Relaxed surfaces of CrTi3N4 (Pm-3m)

Miller indices refer to the conventional cell with roughly a = 4.2 Å. A slab's termination, or an adsorbate's site, needn't be the most stable one. Unless it was free, the lattice is the bulk crystal's, which may come from another functional.

A (100) slab (3 Cr, 12 N and 9 Ti atoms, net moment 8.5 μB), relaxed in r2SCAN with the first 8 atoms held:
24
Lattice="4.2117 0 0 0 4.2117 0 0 0 25.2293" pbc="T T F"
N 0 0 11.562
Ti 2.106 0 11.562
Ti 0 2.106 11.562
N 2.106 2.106 11.562
Cr 0 0 13.668
N 2.106 0 13.668
N 0 2.106 13.668
Ti 2.106 2.106 13.668
N 0 0 7.337
N 2.106 2.106 7.285
Ti 2.106 0 7.481
Ti 0 2.106 7.481
N 2.106 0 9.447
N 0 2.106 9.447
Cr 0 0 9.48
Ti 2.106 2.106 9.46
N 0 0 15.718
Ti 2.106 0 15.804
Ti 0 2.106 15.804
N 2.106 2.106 15.803
Ti 2.106 2.106 17.789
N 2.106 0 17.907
N 0 2.106 17.907
Cr 0 0 18.063
